Relaxed structures from a DFT study of an adlayer of Al(CH3) on Mo(321)

They can include metastable forms and reference structures, such as a clean host or a free molecule. Learned potentials proposed many of the starting structures, and made any amorphous part.

A slab (Al10C10H30Mo66), relaxed in rev-vdW-DF2 with the first 30 atoms held:
116
Lattice="9.9571 0 0 -1.9914 11.1768 0 0 0 27.5" pbc="T T F"
Mo 0 0 6
Mo 7.966 1.863 6
Mo 5.974 3.726 6
Mo 3.983 5.588 6
Mo 1.991 7.451 6
Mo 0 9.314 6
Mo 2.987 0.532 6.841
Mo 0.996 2.395 6.841
Mo 8.961 4.258 6.841
Mo 6.97 6.121 6.841
Mo 4.978 7.983 6.841
Mo 2.987 9.846 6.841
Mo 5.974 1.065 7.683
Mo 3.983 2.927 7.683
Mo 1.991 4.79 7.683
Mo 0 6.653 7.683
Mo 7.966 8.516 7.683
Mo 5.974 10.379 7.683
Mo 8.961 1.597 8.525
Mo 6.97 3.46 8.525
Mo 4.978 5.322 8.525
Mo 2.987 7.185 8.525
Mo 0.996 9.048 8.525
Mo -0.996 10.911 8.525
Mo 3.983 0.266 9.366
Mo 1.991 2.129 9.366
Mo 0 3.992 9.366
Mo 7.966 5.854 9.366
Mo 5.974 7.717 9.366
Mo 3.983 9.58 9.366
Mo 6.975 0.793 10.198
Mo 4.981 2.663 10.195
Mo 2.994 4.52 10.204
Mo 1.004 6.395 10.188
Mo -0.992 8.244 10.196
Mo 6.967 10.115 10.19
Mo 0.036 1.329 11.04
Mo 8.02 3.187 11.051
Mo 6.006 5.06 11.05
Mo 4.035 6.921 11.08
Mo 2.029 8.789 11.071
Mo 0.057 10.634 11.05
Mo 3.023 1.836 11.872
Mo 1.043 3.691 11.895
Mo -0.97 5.576 11.851
Mo 6.997 7.429 11.916
Mo 4.993 9.314 11.883
Mo 3.021 11.138 11.939
Mo 5.957 2.391 12.609
Mo 1.978 6.123 12.625
Mo 7.964 9.85 12.626
Mo 7.994 0.543 12.748
Mo -0.007 7.968 12.74
Mo 3.998 4.248 12.768
Mo 1.041 1.061 13.556
Mo 9.052 2.937 13.591
Mo 7.003 4.79 13.562
Mo 5.029 6.662 13.608
Mo 1.025 10.36 13.613
Mo 3.004 8.506 13.675
Mo 2.116 3.39 14.339
Mo 0.146 5.252 14.33
Mo 6.155 9.059 14.348
Mo 4.139 1.528 14.434
Mo 8.052 7.137 14.35
Mo 4.135 10.889 14.419
Al 6.917 2.288 14.943
Al 2.876 5.928 15.006
Al -1.092 9.706 15.032
Al 8.963 0.534 15.34
Al 4.994 4.287 15.334
Al 0.821 7.751 15.327
Al 8.058 4.649 15.942
Al 1.986 1.063 16.002
Al 4.246 8.21 15.988
Al 2.054 10.148 16.017
C 1.605 4.743 16.237
C 7.596 8.527 16.268
C 5.778 1.318 16.366
H 0.488 4.953 16.369
H 6.514 8.848 16.43
H 1.726 3.652 16.474
H 7.637 7.432 16.518
H 4.716 1.573 16.627
H 5.996 0.318 16.784
H 6.37 1.995 17.026
H 2.046 5.241 17.121
H 8.103 9.001 17.13
C 4.709 4.259 17.335
C 8.734 0.454 17.352
C 0.608 7.604 17.353
H -0.057 6.745 17.53
H 3.872 3.594 17.594
H 5.814 11.104 17.618
H 4.476 5.261 17.724
H 8.714 1.45 17.822
H 0.143 8.475 17.832
H 7.566 11.081 17.828
H 5.591 3.91 17.891
C 8.165 4.46 17.925
H 1.553 7.421 17.887
C 4.626 7.872 17.916
C 1.809 1.417 17.957
H 5.497 7.203 18.004
C 2.107 10.255 18.019
H 1.043 2.196 18.112
H 7.714 3.529 18.301
H -0.742 4.467 18.263
H 4.564 0.011 18.368
H 2.763 1.795 18.358
H 7.652 5.297 18.427
H 4.876 8.812 18.432
H 1.094 10.223 18.438
H 3.793 7.404 18.464
H 2.666 9.419 18.457
H 1.517 0.551 18.566

A slab (Al10C10H30Mo66), relaxed in rev-vdW-DF2 with the first 30 atoms held:
116
Lattice="9.9571 0 0 -1.9914 11.1768 0 0 0 27.5" pbc="T T F"
Mo 0 0 6
Mo 7.966 1.863 6
Mo 5.974 3.726 6
Mo 3.983 5.588 6
Mo 1.991 7.451 6
Mo 0 9.314 6
Mo 2.987 0.532 6.841
Mo 0.996 2.395 6.841
Mo 8.961 4.258 6.841
Mo 6.97 6.121 6.841
Mo 4.978 7.983 6.841
Mo 2.987 9.846 6.841
Mo 5.974 1.065 7.683
Mo 3.983 2.927 7.683
Mo 1.991 4.79 7.683
Mo 0 6.653 7.683
Mo 7.966 8.516 7.683
Mo 5.974 10.379 7.683
Mo 8.961 1.597 8.525
Mo 6.97 3.46 8.525
Mo 4.978 5.322 8.525
Mo 2.987 7.185 8.525
Mo 0.996 9.048 8.525
Mo -0.996 10.911 8.525
Mo 3.983 0.266 9.366
Mo 1.991 2.129 9.366
Mo 0 3.992 9.366
Mo 7.966 5.854 9.366
Mo 5.974 7.717 9.366
Mo 3.983 9.58 9.366
Mo 6.974 0.793 10.198
Mo 4.981 2.662 10.195
Mo 2.995 4.52 10.204
Mo 1.004 6.395 10.188
Mo -0.992 8.244 10.196
Mo 6.967 10.115 10.19
Mo 0.035 1.329 11.041
Mo 8.02 3.187 11.051
Mo 6.006 5.059 11.05
Mo 4.035 6.921 11.08
Mo 2.029 8.789 11.07
Mo 0.056 10.634 11.05
Mo 3.023 1.835 11.872
Mo 1.044 3.69 11.895
Mo -0.97 5.575 11.851
Mo 6.996 7.429 11.915
Mo 4.992 9.314 11.882
Mo 3.021 11.137 11.94
Mo 5.956 2.389 12.61
Mo 1.978 6.123 12.624
Mo 7.963 9.849 12.626
Mo 7.992 0.542 12.75
Mo -0.008 7.967 12.739
Mo 3.998 4.248 12.77
Mo 1.04 1.06 13.556
Mo 9.051 2.935 13.591
Mo 7.002 4.79 13.562
Mo 5.028 6.663 13.608
Mo 1.024 10.359 13.613
Mo 3.003 8.505 13.677
Mo 2.114 3.39 14.338
Mo 0.146 5.252 14.329
Mo 8.052 7.135 14.35
Mo 6.156 9.058 14.348
Mo 4.136 1.526 14.431
Mo 4.133 10.887 14.419
Al 6.916 2.288 14.941
Al 2.877 5.928 15.006
Al -1.094 9.705 15.032
Al 8.962 0.533 15.343
Al 4.997 4.293 15.335
Al 0.819 7.748 15.327
Al 8.06 4.645 15.939
Al 1.984 1.06 16.002
Al 4.248 8.206 15.99
Al 2.049 10.141 16.017
C 1.604 4.739 16.235
C 7.596 8.524 16.268
C 5.773 1.315 16.36
H 0.488 4.952 16.368
H 6.511 8.837 16.425
H 1.722 3.648 16.473
H 7.641 7.429 16.516
H 4.71 1.571 16.618
H 5.987 0.316 16.781
H 6.364 1.993 17.019
H 2.046 5.236 17.12
H 8.095 9.001 17.133
C 4.71 4.257 17.336
C 8.724 0.449 17.355
C 0.607 7.601 17.354
H -0.045 6.731 17.528
H 3.869 3.595 17.59
H 5.811 11.086 17.617
H 4.482 5.258 17.728
H 8.688 1.445 17.824
H 0.125 8.465 17.83
H 7.562 11.088 17.835
H 5.59 3.902 17.891
C 8.17 4.455 17.921
H 1.552 7.433 17.891
C 4.628 7.875 17.919
C 1.803 1.413 17.957
H 5.501 7.208 18.012
C 2.099 10.257 18.018
H 1.029 2.184 18.111
H 7.717 3.525 18.299
H -0.737 4.46 18.256
H 4.529 0.028 18.361
H 2.753 1.8 18.358
H 7.659 5.293 18.423
H 4.879 8.818 18.431
H 1.086 10.202 18.437
H 3.795 7.409 18.468
H 2.68 9.44 18.461
H 1.519 0.544 18.566

A slab (Al10C10H30Mo66), relaxed in rev-vdW-DF2 with the first 30 atoms held:
116
Lattice="9.9571 0 0 -1.9914 11.1768 0 0 0 27.5" pbc="T T F"
Mo 0 0 6
Mo 7.966 1.863 6
Mo 5.974 3.726 6
Mo 3.983 5.588 6
Mo 1.991 7.451 6
Mo 0 9.314 6
Mo 2.987 0.532 6.841
Mo 0.996 2.395 6.841
Mo 8.961 4.258 6.841
Mo 6.97 6.121 6.841
Mo 4.978 7.983 6.841
Mo 2.987 9.846 6.841
Mo 5.974 1.065 7.683
Mo 3.983 2.927 7.683
Mo 1.991 4.79 7.683
Mo 0 6.653 7.683
Mo 7.966 8.516 7.683
Mo 5.974 10.379 7.683
Mo 8.961 1.597 8.525
Mo 6.97 3.46 8.525
Mo 4.978 5.322 8.525
Mo 2.987 7.185 8.525
Mo 0.996 9.048 8.525
Mo -0.996 10.911 8.525
Mo 3.983 0.266 9.366
Mo 1.991 2.129 9.366
Mo 0 3.992 9.366
Mo 7.966 5.854 9.366
Mo 5.974 7.717 9.366
Mo 3.983 9.58 9.366
Mo 6.97 0.798 10.178
Mo 4.98 2.659 10.187
Mo 2.989 4.532 10.2
Mo 1.016 6.385 10.236
Mo -0.977 8.252 10.206
Mo 6.978 10.1 10.197
Mo 0.052 1.335 11.044
Mo 7.99 3.186 11.041
Mo 6.014 5.049 11.055
Mo 4.016 6.928 11.075
Mo 2.031 8.779 11.073
Mo 0.034 10.654 11.062
Mo 3.014 1.836 11.913
Mo 1.027 3.697 11.907
Mo -0.939 5.536 11.885
Mo 7.017 7.422 11.884
Mo 5.014 9.296 11.919
Mo 3.013 11.16 11.853
Mo 7.96 0.52 12.615
Mo 3.966 4.252 12.643
Mo 5.998 2.398 12.712
Mo 0.034 8.009 12.711
Mo 7.976 9.859 12.734
Mo 2.004 6.093 12.817
Mo 1.005 1.067 13.593
Mo 8.936 2.921 13.556
Mo 6.964 4.756 13.619
Mo 5.038 6.636 13.591
Mo 3.027 8.558 13.611
Mo 1.026 10.392 13.642
Mo 8.044 7.162 14.148
Mo 4.11 1.55 14.282
Mo 4.188 10.933 14.345
Mo 2.095 3.382 14.443
Mo 0.035 5.253 14.37
Mo 6.087 8.987 14.387
Al 8.869 0.409 15.019
Al 4.571 4.384 15.137
Al 1.1 7.605 15.1
Al 6.802 2.474 15.336
Al -1.034 9.605 15.28
Al 3.901 7.551 15.841
Al 2.137 1.022 16.018
Al -0.116 2.884 15.994
Al 6.441 6.261 15.961
Al 2.215 10.198 15.977
C 5.697 10.479 16.349
H 2.233 3.824 16.528
H -0.333 5.612 16.503
C 0.479 6.379 16.615
H 5.831 9.409 16.641
H 4.633 10.752 16.566
C 3.286 4.22 16.683
H 6.261 11.032 17.131
H 3.127 5.192 17.162
H 1.284 5.908 17.191
C 6.419 2.387 17.316
H -0.018 7.123 17.259
C -1.236 9.307 17.274
H 3.718 3.525 17.418
H 8.171 8.367 17.424
H 5.363 2.115 17.464
H 7.022 1.619 17.826
H 6.608 3.34 17.826
C 3.811 7.423 17.835
H -0.278 9.238 17.809
H 8.144 10.107 17.761
C -0.408 3.225 17.931
C 6.752 6.105 17.921
C 2.533 10.296 17.946
C 1.909 1.004 18.003
H 8.812 4.035 18.028
H 7.805 5.838 18.104
H 4.426 0.171 18.249
H 4.157 6.453 18.21
H 2.791 7.593 18.209
H 3.547 9.975 18.214
H 0.852 1.072 18.286
H 4.46 8.182 18.3
H 2.421 1.881 18.432
H 0.525 3.553 18.414
H 6.122 5.343 18.403
H 6.564 7.062 18.429
H 2.318 0.11 18.478
H 9.16 2.365 18.494
H 1.833 9.7 18.549

A slab (Al10C10H30Mo66), relaxed in rev-vdW-DF2 with the first 30 atoms held:
116
Lattice="9.9571 0 0 -1.9914 11.1768 0 0 0 27.5" pbc="T T F"
Mo 0 0 6
Mo 7.966 1.863 6
Mo 5.974 3.726 6
Mo 3.983 5.588 6
Mo 1.991 7.451 6
Mo 0 9.314 6
Mo 2.987 0.532 6.841
Mo 0.996 2.395 6.841
Mo 8.961 4.258 6.841
Mo 6.97 6.121 6.841
Mo 4.978 7.983 6.841
Mo 2.987 9.846 6.841
Mo 5.974 1.065 7.683
Mo 3.983 2.927 7.683
Mo 1.991 4.79 7.683
Mo 0 6.653 7.683
Mo 7.966 8.516 7.683
Mo 5.974 10.379 7.683
Mo 8.961 1.597 8.525
Mo 6.97 3.46 8.525
Mo 4.978 5.322 8.525
Mo 2.987 7.185 8.525
Mo 0.996 9.048 8.525
Mo -0.996 10.911 8.525
Mo 3.983 0.266 9.366
Mo 1.991 2.129 9.366
Mo 0 3.992 9.366
Mo 7.966 5.854 9.366
Mo 5.974 7.717 9.366
Mo 3.983 9.58 9.366
Mo 6.977 0.798 10.183
Mo 4.98 2.656 10.188
Mo 2.99 4.531 10.2
Mo 1.013 6.384 10.234
Mo -0.978 8.252 10.209
Mo 6.984 10.104 10.203
Mo 7.992 3.187 11.043
Mo 0.046 1.331 11.051
Mo 6.016 5.054 11.056
Mo 4.014 6.921 11.071
Mo 2.028 8.776 11.069
Mo 0.039 10.653 11.067
Mo 3.015 1.838 11.911
Mo 1.023 3.696 11.907
Mo -0.941 5.538 11.887
Mo 7.012 7.427 11.889
Mo 5.027 9.276 11.891
Mo 3.035 11.151 11.883
Mo 7.976 0.524 12.642
Mo 3.962 4.251 12.644
Mo 6 2.417 12.706
Mo 0.034 8.007 12.723
Mo 7.968 9.858 12.749
Mo 2.003 6.093 12.813
Mo 0.993 1.068 13.604
Mo 8.935 2.92 13.565
Mo 6.965 4.762 13.619
Mo 5.035 6.646 13.596
Mo 3.026 8.537 13.6
Mo 1.008 10.392 13.634
Mo 8.037 7.167 14.155
Mo 4.111 10.922 14.205
Mo 4.09 1.562 14.271
Mo 2.091 3.386 14.442
Mo 0.04 5.25 14.373
Mo 6.091 8.979 14.43
Al 8.86 0.377 15.089
Al 4.579 4.392 15.132
Al 1.125 7.581 15.108
Al 6.804 2.463 15.316
Al -0.998 9.573 15.284
Al 3.937 7.653 15.866
Al 2.128 1.004 16.015
Al -0.116 2.884 15.997
Al 6.43 6.288 15.972
Al 2.254 10.224 15.961
H 2.253 3.824 16.538
H -0.339 5.589 16.495
C 0.517 6.311 16.596
H 6.013 9.359 16.64
C 6.062 10.483 16.631
C 3.312 4.202 16.686
H 5.066 10.847 16.908
H 1.319 5.797 17.138
H 3.176 5.173 17.175
C 6.423 2.388 17.292
H 0.071 7.056 17.271
C -1.019 9.21 17.279
H 3.746 3.493 17.405
H 5.376 2.093 17.455
H 8.337 8.307 17.467
H 6.748 10.704 17.466
H -0.013 9.054 17.694
H 7.054 1.65 17.809
H 6.59 3.36 17.775
C -0.402 3.207 17.936
C 6.74 6.114 17.929
C 3.797 7.457 17.851
H -1.461 10.028 17.858
C 2.606 10.354 17.919
C 1.921 0.995 18.002
H 8.815 4.013 18.045
H 7.786 5.824 18.111
H 4.475 0.228 18.212
H 4.133 6.476 18.207
H 2.766 7.614 18.202
H 3.636 10.066 18.157
H 0.864 1.026 18.294
H 2.403 1.894 18.42
H 0.53 3.531 18.422
H 6.094 5.366 18.412
H 6.571 7.076 18.437
H 4.431 8.204 18.352
H 2.37 0.12 18.477
H 9.169 2.337 18.485
H 1.94 9.742 18.545

A slab (Al12C12H36Mo66), relaxed in rev-vdW-DF2 with the first 30 atoms held:
126
Lattice="9.9571 0 0 -1.9914 11.1768 0 0 0 27.5" pbc="T T F"
Mo 0 0 6
Mo 7.966 1.863 6
Mo 5.974 3.726 6
Mo 3.983 5.588 6
Mo 1.991 7.451 6
Mo 0 9.314 6
Mo 2.987 0.532 6.841
Mo 0.996 2.395 6.841
Mo 8.961 4.258 6.841
Mo 6.97 6.121 6.841
Mo 4.978 7.983 6.841
Mo 2.987 9.846 6.841
Mo 5.974 1.065 7.683
Mo 3.983 2.927 7.683
Mo 1.991 4.79 7.683
Mo 0 6.653 7.683
Mo 7.966 8.516 7.683
Mo 5.974 10.379 7.683
Mo 8.961 1.597 8.525
Mo 6.97 3.46 8.525
Mo 4.978 5.322 8.525
Mo 2.987 7.185 8.525
Mo 0.996 9.048 8.525
Mo -0.996 10.911 8.525
Mo 3.983 0.266 9.366
Mo 1.991 2.129 9.366
Mo 0 3.992 9.366
Mo 7.966 5.854 9.366
Mo 5.974 7.717 9.366
Mo 3.983 9.58 9.366
Mo 6.979 0.8 10.202
Mo 4.991 2.658 10.215
Mo 2.992 4.531 10.204
Mo 0.997 6.382 10.2
Mo -0.991 8.246 10.209
Mo 6.984 10.108 10.2
Mo 6.014 5.057 11.03
Mo 4.01 6.916 11.035
Mo 0.034 1.316 11.068
Mo 8 3.194 11.06
Mo 2.034 8.784 11.067
Mo 0.029 10.644 11.054
Mo 3.012 1.832 11.887
Mo 1.013 3.701 11.895
Mo -0.963 5.578 11.934
Mo 7.007 7.455 11.886
Mo 5.005 9.287 11.868
Mo 3 11.154 11.876
Mo 7.963 0.508 12.667
Mo 3.983 4.266 12.689
Mo 1.977 6.148 12.72
Mo -0.008 7.98 12.691
Mo 7.966 9.831 12.722
Mo 5.973 2.358 12.751
Mo 6.99 4.807 13.5
Mo 5.031 6.662 13.513
Mo 0.987 1.064 13.628
Mo 8.961 2.876 13.61
Mo 3.064 8.523 13.585
Mo 1.005 10.35 13.58
Mo 4.034 1.552 14.344
Mo 2.085 3.449 14.252
Mo -0.011 5.261 14.35
Mo 3.968 10.834 14.294
Mo 6.107 9 14.477
Mo 8.08 7.18 14.616
Al 5.185 3.843 15.02
Al 3.089 5.889 15.054
Al 8.553 0.455 15.242
Al 0.91 7.85 15.176
Al -1.033 9.877 15.207
Al 7.894 4.219 15.868
Al 0.245 2.547 15.97
Al 5.842 6.517 15.984
Al 2.033 10.544 16.064
H 2.315 3.625 16.376
H 3.742 1.938 16.504
C 4.662 2.577 16.515
C 2.415 4.733 16.552
Al 4.627 9.507 16.554
H 1.416 0.117 16.887
H 5.482 1.977 16.915
H 1.427 5.051 16.903
Al -0.797 6.459 16.874
Al 7.407 8.693 16.908
H 2.616 8.16 17.037
H 6.856 0.838 17.096
C 1.582 7.788 17.117
C 7.96 0.83 17.154
C -1.077 10.376 17.234
H 4.395 3.32 17.283
H 3.104 4.761 17.408
H 8.232 1.765 17.647
H 1.695 6.826 17.63
C 7.521 3.991 17.841
C 5.139 6.134 17.825
H 1.068 8.461 17.816
H 8.231 0.026 17.854
C 0.736 2.474 17.914
H -0.367 9.86 17.886
H -1.88 10.766 17.867
H 1.809 2.257 18.029
H 6.713 3.259 17.979
H 5.009 5.056 17.989
H 4.165 6.62 17.973
C 1.817 11.085 17.993
H 3.04 0.684 18.114
H 4.76 0.34 18.336
H 7.189 4.917 18.318
H 0.563 3.446 18.396
H 8.396 3.638 18.402
H 0.188 1.715 18.488
C 4.311 9.303 18.527
H 5.805 6.488 18.619
H 1.564 10.274 18.688
C -0.392 6.194 18.808
H 3.273 9.072 18.789
C 7.412 8.601 18.918
H 0.328 5.375 18.956
H 4.941 8.523 18.96
H 4.567 10.254 19.02
H 0.049 7.098 19.248
H -1.503 8.636 19.264
H 6.915 9.498 19.319
H 8.663 5.949 19.381
H 6.943 7.729 19.386

A slab (Al12C12H36Mo66), relaxed in rev-vdW-DF2 with the first 30 atoms held:
126
Lattice="9.9571 0 0 -1.9914 11.1768 0 0 0 27.5" pbc="T T F"
Mo 0 0 6
Mo 7.966 1.863 6
Mo 5.974 3.726 6
Mo 3.983 5.588 6
Mo 1.991 7.451 6
Mo 0 9.314 6
Mo 2.987 0.532 6.841
Mo 0.996 2.395 6.841
Mo 8.961 4.258 6.841
Mo 6.97 6.121 6.841
Mo 4.978 7.983 6.841
Mo 2.987 9.846 6.841
Mo 5.974 1.065 7.683
Mo 3.983 2.927 7.683
Mo 1.991 4.79 7.683
Mo 0 6.653 7.683
Mo 7.966 8.516 7.683
Mo 5.974 10.379 7.683
Mo 8.961 1.597 8.525
Mo 6.97 3.46 8.525
Mo 4.978 5.322 8.525
Mo 2.987 7.185 8.525
Mo 0.996 9.048 8.525
Mo -0.996 10.911 8.525
Mo 3.983 0.266 9.366
Mo 1.991 2.129 9.366
Mo 0 3.992 9.366
Mo 7.966 5.854 9.366
Mo 5.974 7.717 9.366
Mo 3.983 9.58 9.366
Mo 6.979 0.8 10.202
Mo 4.991 2.658 10.215
Mo 2.993 4.531 10.204
Mo 0.997 6.382 10.2
Mo -0.991 8.246 10.209
Mo 6.984 10.108 10.2
Mo 6.014 5.057 11.03
Mo 4.011 6.916 11.035
Mo 0.034 1.316 11.068
Mo 8 3.194 11.06
Mo 2.034 8.784 11.067
Mo 0.029 10.644 11.054
Mo 3.012 1.832 11.887
Mo 1.013 3.701 11.895
Mo -0.963 5.577 11.934
Mo 7.007 7.455 11.886
Mo 5.005 9.287 11.868
Mo 3 11.155 11.876
Mo 7.964 0.508 12.667
Mo 3.983 4.266 12.689
Mo 1.977 6.148 12.72
Mo -0.008 7.98 12.691
Mo 7.966 9.831 12.722
Mo 5.973 2.358 12.751
Mo 6.99 4.806 13.5
Mo 5.031 6.662 13.513
Mo 0.988 1.064 13.627
Mo 8.961 2.875 13.61
Mo 3.064 8.524 13.585
Mo 1.005 10.351 13.579
Mo 4.034 1.552 14.343
Mo 2.086 3.449 14.252
Mo -0.011 5.261 14.349
Mo 3.968 10.834 14.294
Mo 6.107 9 14.477
Mo 8.08 7.18 14.616
Al 5.185 3.843 15.02
Al 3.089 5.889 15.054
Al 8.553 0.455 15.243
Al 0.91 7.85 15.176
Al -1.033 9.877 15.207
Al 7.895 4.217 15.868
Al 0.246 2.547 15.971
Al 5.842 6.518 15.985
Al 2.032 10.544 16.063
H 2.317 3.623 16.375
H 3.745 1.938 16.506
C 4.664 2.576 16.516
C 2.417 4.731 16.551
Al 4.624 9.504 16.553
H 1.416 0.116 16.889
H 5.484 1.974 16.913
H 1.43 5.049 16.904
Al -0.797 6.458 16.873
Al 7.406 8.693 16.908
H 2.616 8.159 17.036
H 6.86 0.842 17.101
C 1.582 7.787 17.116
C 7.965 0.827 17.157
C -1.076 10.375 17.234
H 4.4 3.318 17.285
H 3.108 4.758 17.406
H 1.695 6.825 17.628
H 8.244 1.757 17.656
C 7.524 3.985 17.841
C 5.141 6.132 17.826
H 1.068 8.458 17.817
H 8.232 0.017 17.853
C 0.741 2.476 17.914
H -0.365 9.858 17.886
H -1.879 10.764 17.868
H 1.816 2.262 18.025
H 6.721 3.249 17.98
H 5.01 5.054 17.988
H 4.166 6.618 17.975
C 1.817 11.084 17.993
H 3.041 0.684 18.114
H 4.761 0.338 18.336
H 7.185 4.91 18.316
H 0.568 3.448 18.395
H 8.401 3.639 18.402
H 0.198 1.716 18.49
C 4.308 9.299 18.525
H 5.807 6.485 18.62
H 1.564 10.273 18.688
C -0.393 6.194 18.806
H 3.271 9.067 18.788
C 7.41 8.602 18.918
H 0.329 5.376 18.956
H 4.939 8.519 18.958
H 4.564 10.249 19.019
H 0.045 7.099 19.248
H -1.505 8.637 19.265
H 6.913 9.499 19.32
H 8.662 5.946 19.379
H 6.942 7.73 19.387

A slab (Al12C12H36Mo66), relaxed in rev-vdW-DF2 with the first 30 atoms held:
126
Lattice="9.9571 0 0 -1.9914 11.1768 0 0 0 27.5" pbc="T T F"
Mo 0 0 6
Mo 7.966 1.863 6
Mo 5.974 3.726 6
Mo 3.983 5.588 6
Mo 1.991 7.451 6
Mo 0 9.314 6
Mo 2.987 0.532 6.841
Mo 0.996 2.395 6.841
Mo 8.961 4.258 6.841
Mo 6.97 6.121 6.841
Mo 4.978 7.983 6.841
Mo 2.987 9.846 6.841
Mo 5.974 1.065 7.683
Mo 3.983 2.927 7.683
Mo 1.991 4.79 7.683
Mo 0 6.653 7.683
Mo 7.966 8.516 7.683
Mo 5.974 10.379 7.683
Mo 8.961 1.597 8.525
Mo 6.97 3.46 8.525
Mo 4.978 5.322 8.525
Mo 2.987 7.185 8.525
Mo 0.996 9.048 8.525
Mo -0.996 10.911 8.525
Mo 3.983 0.266 9.366
Mo 1.991 2.129 9.366
Mo 0 3.992 9.366
Mo 7.966 5.854 9.366
Mo 5.974 7.717 9.366
Mo 3.983 9.58 9.366
Mo 6.976 0.803 10.185
Mo 4.993 2.655 10.22
Mo 2.998 4.533 10.207
Mo 0.998 6.379 10.199
Mo -0.989 8.241 10.204
Mo 6.982 10.101 10.192
Mo 0.038 10.641 11.044
Mo 0.045 1.317 11.055
Mo 7.998 3.197 11.058
Mo 6.012 5.059 11.051
Mo 4.005 6.929 11.059
Mo 2.027 8.78 11.059
Mo 3.02 1.834 11.89
Mo 1.026 3.699 11.891
Mo -0.964 5.579 11.934
Mo 7 7.437 11.873
Mo 4.991 9.288 11.87
Mo 3.02 11.136 11.904
Mo 7.957 0.51 12.62
Mo 3.991 4.274 12.702
Mo 1.98 6.142 12.716
Mo 0.001 7.971 12.681
Mo 7.987 9.829 12.699
Mo 5.975 2.358 12.757
Mo 6.982 4.793 13.535
Mo 1 1.067 13.594
Mo 8.978 2.888 13.578
Mo 5.031 6.672 13.566
Mo 1.005 10.349 13.57
Mo 3.023 8.523 13.666
Mo 4.02 1.527 14.338
Mo 2.094 3.464 14.25
Mo -0.003 5.259 14.352
Mo 6.141 8.982 14.366
Mo 4.077 10.859 14.38
Mo 8.099 7.164 14.577
Al 5.17 3.77 15.038
Al 8.623 0.485 15.096
Al 3.051 5.956 15.114
Al 0.874 7.817 15.194
Al -1.041 9.855 15.204
Al 0.295 2.554 15.936
Al 7.958 4.113 15.877
Al 6.041 6.262 15.979
Al 1.968 10.462 15.997
Al 4.275 8.643 16.141
H 2.305 3.74 16.447
H 6.319 0.222 16.466
H 3.587 1.909 16.462
C 4.535 2.505 16.514
C 7.386 0.547 16.675
C 2.438 4.836 16.663
Al 7.276 8.682 16.832
H 1.338 0.189 16.863
Al -0.747 6.567 16.911
H 5.3 1.892 16.99
H 1.455 5.148 17.029
H 7.292 1.545 17.102
H 1.922 8.363 17.129
H 4.245 3.286 17.232
C -1.214 10.475 17.186
C 1.041 7.743 17.342
H 3.146 4.847 17.505
H 5.714 11.019 17.457
H 7.85 10.895 17.667
C 7.553 3.624 17.787
C 5.411 5.833 17.842
C 0.68 2.431 17.897
H 6.58 3.129 17.883
H 1.481 6.918 17.918
C 1.845 10.933 17.946
H 5.286 4.754 17.975
H 0.446 8.362 18.027
H -0.607 10.006 17.968
H 3.065 0.521 18.11
H 1.719 2.109 18.071
H 4.455 6.316 18.066
C 4.073 8.718 18.141
H 8.314 2.96 18.21
H 4.793 0.195 18.27
H 0.026 1.729 18.433
H 0.566 3.42 18.363
H 7.512 4.505 18.425
H 4.112 9.776 18.435
H 6.136 6.158 18.597
H 4.929 8.23 18.607
H 3.174 8.284 18.593
H 1.63 10.094 18.619
C 7.214 8.705 18.84
C -0.776 6.094 18.865
H -0.26 5.14 19.057
H 8.238 8.747 19.241
H 6.703 9.624 19.174
H 8.179 6.012 19.3
H 6.715 7.858 19.322
H -0.245 6.872 19.432
